Relaxed surfaces of InBa2AgTe3 (Cmce)

Miller indices refer to the conventional cell with roughly a = 20.8 Å, b = 7.1 Å, c = 14.0 Å. A slab's termination, or an adsorbate's site, needn't be the most stable one. Unless it was free, the lattice is the bulk crystal's, which may come from another functional.

A (001) slab (4 Ag, 8 Ba, 4 In and 12 Te atoms), relaxed in r2SCAN+rVV10 with the first 12 atoms held:
28
Lattice="7.0414 0 0 3.5207 10.4479 0 0 0 26.8071" pbc="T T F"
Te 2.04 3.449 11.573
Te 5.561 6.999 11.573
Te 5.334 0 11.65
Ba 5.585 3.473 11.731
Ba 9.105 6.975 11.731
In 1.53 0 11.91
In 5.051 0 14.898
Ba 2.064 3.473 15.076
Ba 5.585 6.975 15.076
Te 1.814 0 15.157
Te 5.561 3.449 15.234
Te 9.081 6.999 15.234
In 9.118 10.445 8.006
Te 1.708 0.001 8.195
Ba 1.518 3.512 8.162
Ba 5.034 6.937 8.162
Te 5.054 3.447 8.278
Te 8.568 7.002 8.278
Ag 3.574 1.421 9.863
Ag 7.092 9.027 9.866
Ag 7.095 1.421 16.944
Ag 3.571 9.027 16.941
Te 1.533 3.447 18.529
Te 5.047 7.002 18.529
Te 5.229 0.001 18.612
Ba 5.039 3.512 18.645
Ba 8.555 6.937 18.645
In 5.597 10.445 18.801

A (010) slab (12 Ag, 24 Ba, 12 In and 36 Te atoms), relaxed in r2SCAN+rVV10 with the first 32 atoms held:
84
Lattice="13.9951 0 0 0 20.8958 0 0 0 26.3621" pbc="T T F"
Ag 0 1.416 11.421
Ag 6.998 9.032 11.421
Ag 6.998 11.864 11.421
Ag 0 19.48 11.421
Te 12.326 3.449 12.901
Ba 8.824 3.473 12.878
Te 8.666 6.999 12.901
Ba 12.169 6.975 12.878
Te 8.666 13.896 12.901
Ba 12.169 13.921 12.878
Ba 8.824 17.423 12.878
Te 12.326 17.447 12.901
In 4.993 0 12.951
In 2.005 10.448 12.951
Te 8.743 0 13.128
Te 12.25 10.448 13.128
Te 1.745 0 13.234
Te 5.252 10.448 13.234
In 11.99 0 13.411
In 9.002 10.448 13.411
Te 5.329 3.449 13.461
Ba 1.826 3.473 13.485
Te 1.669 6.999 13.461
Ba 5.171 6.975 13.485
Te 1.669 13.896 13.461
Ba 5.171 13.921 13.485
Ba 1.826 17.423 13.485
Te 5.329 17.447 13.461
Ag 6.998 1.416 14.941
Ag 0 9.032 14.941
Ag 0 11.864 14.941
Ag 6.998 19.48 14.941
In 11.616 9.819 9.205
In 9.377 20.267 9.205
Ba 12.078 3.359 9.438
Ba 8.625 6.788 9.449
Te 12.124 6.805 9.407
Te 8.604 10.291 9.416
In 4.961 10.367 9.428
Ba 8.914 13.807 9.438
Ba 12.367 17.236 9.449
Te 8.868 17.253 9.407
Te 12.388 20.739 9.416
In 2.037 20.815 9.428
Te 8.552 3.358 9.49
Te 12.44 13.805 9.49
Te 1.827 10.435 9.83
Te 5.171 20.883 9.83
Te 1.578 3.436 9.974
Ba 5.081 3.436 9.986
Ba 1.695 6.994 9.998
Te 5.191 6.98 9.978
Ba 1.917 13.884 9.986
Te 5.42 13.883 9.974
Te 1.806 17.428 9.978
Ba 5.302 17.442 9.998
Ag 7.649 0.911 10.683
Ag 13.344 11.359 10.683
Ag 6.346 9.537 15.679
Ag 0.651 19.985 15.679
Te 8.804 3.468 16.384
Ba 12.3 3.454 16.364
Ba 8.914 7.012 16.376
Te 12.417 7.012 16.388
Ba 8.693 13.902 16.364
Te 12.189 13.916 16.384
Te 8.576 17.46 16.388
Ba 12.078 17.46 16.376
Te 12.168 0.012 16.533
Te 8.824 10.46 16.533
In 9.035 0.081 16.934
Te 5.391 0.157 16.946
Ba 5.37 3.659 16.913
Ba 1.917 7.089 16.924
Te 5.443 7.09 16.873
In 11.958 10.529 16.934
Te 1.607 10.604 16.946
Ba 1.628 14.107 16.913
Te 1.555 17.538 16.873
Ba 5.081 17.537 16.924
Te 1.871 3.643 16.955
Te 5.127 14.09 16.955
In 2.38 0.628 17.157
In 4.618 11.076 17.157

A (110) slab (8 Ag, 16 Ba, 8 In and 24 Te atoms), relaxed in r2SCAN+rVV10 with the first 24 atoms held:
56
Lattice="11.0252 0 0 0 13.9951 0 0 0 29.5813" pbc="T T F"
Ba 3.95 8.824 12.276
Te 3.919 12.326 12.291
Ag 9.683 6.998 12.67
Te 3.741 5.329 12.821
Ba 3.757 1.826 12.851
Te 7.284 8.666 13.424
Ba 7.269 12.169 13.394
Ag 1.342 6.998 13.575
Te 7.106 1.669 13.954
Ba 7.075 5.171 13.969
In 10.536 2.005 14.573
Te 10.48 12.25 14.74
Te 10.446 5.252 14.841
In 10.39 9.002 15.009
Te 2.795 8.666 15.627
Ba 2.826 12.169 15.612
Ag 8.559 0 16.007
Te 2.617 1.669 16.157
Ba 2.632 5.171 16.187
Ba 6.144 8.824 16.73
Te 6.16 12.326 16.761
Ag 0.218 0 16.911
Ba 5.95 1.826 17.305
Te 5.981 5.329 17.291
Te 1.766 13.652 7.901
In 2.171 2.473 8.813
Ba 4.805 12.313 8.98
Te 5.062 8.743 9.073
Ag 10.636 12.868 9.309
Te 5.095 1.869 9.605
Ba 4.939 5.315 9.577
Ba 8.278 8.793 10.064
Te 8.128 12.305 10.064
Ba 8.3 1.813 10.677
Te 8.292 5.317 10.676
Ag 1.929 13.6 10.714
In 0.711 5.001 10.853
Te 0.559 8.671 11.352
Te 0.597 1.965 11.604
In 0.326 11.635 11.841
In 9.575 4.638 17.741
Te 9.304 8.962 17.977
Te 9.342 1.673 18.229
In 9.19 11.999 18.728
Ag 7.972 6.603 18.868
Ba 1.601 8.81 18.905
Te 1.609 12.315 18.905
Ba 1.623 1.796 19.517
Te 1.772 5.307 19.517
Te 4.806 8.866 19.977
Ba 4.962 12.313 20.004
Ag 10.29 5.87 20.273
Te 4.839 1.745 20.508
Ba 5.096 5.316 20.602
In 7.73 9.471 20.768
Te 8.135 6.655 21.68

A (100) slab (4 Ag, 8 Ba, 4 In and 12 Te atoms), relaxed in r2SCAN+rVV10 with the first 12 atoms held:
28
Lattice="7.0414 0 0 0 13.9951 0 0 0 22.7464" pbc="T T F"
Ag 3.521 0 9.957
Ag 0 6.998 9.957
Te 1.707 1.745 11.373
In 5.511 2.005 11.373
In 1.99 4.993 11.373
Te 5.228 5.252 11.373
Te 1.814 8.743 11.373
In 5.051 9.002 11.373
In 1.53 11.99 11.373
Te 5.334 12.25 11.373
Ag 3.521 0 12.789
Ag 0 6.998 12.789
Te 5.041 1.627 7.904
Te 1.52 5.37 7.904
Te 5.521 8.625 7.904
Te 2.001 12.368 7.904
Ba 1.495 1.868 7.973
Ba 5.016 5.13 7.973
Ba 2.025 8.865 7.973
Ba 5.546 12.127 7.973
Te 5.041 1.627 14.842
Ba 1.495 1.868 14.774
Ba 5.016 5.13 14.774
Te 1.52 5.37 14.842
Te 5.521 8.625 14.842
Ba 2.025 8.865 14.774
Ba 5.546 12.127 14.774
Te 2.001 12.368 14.842
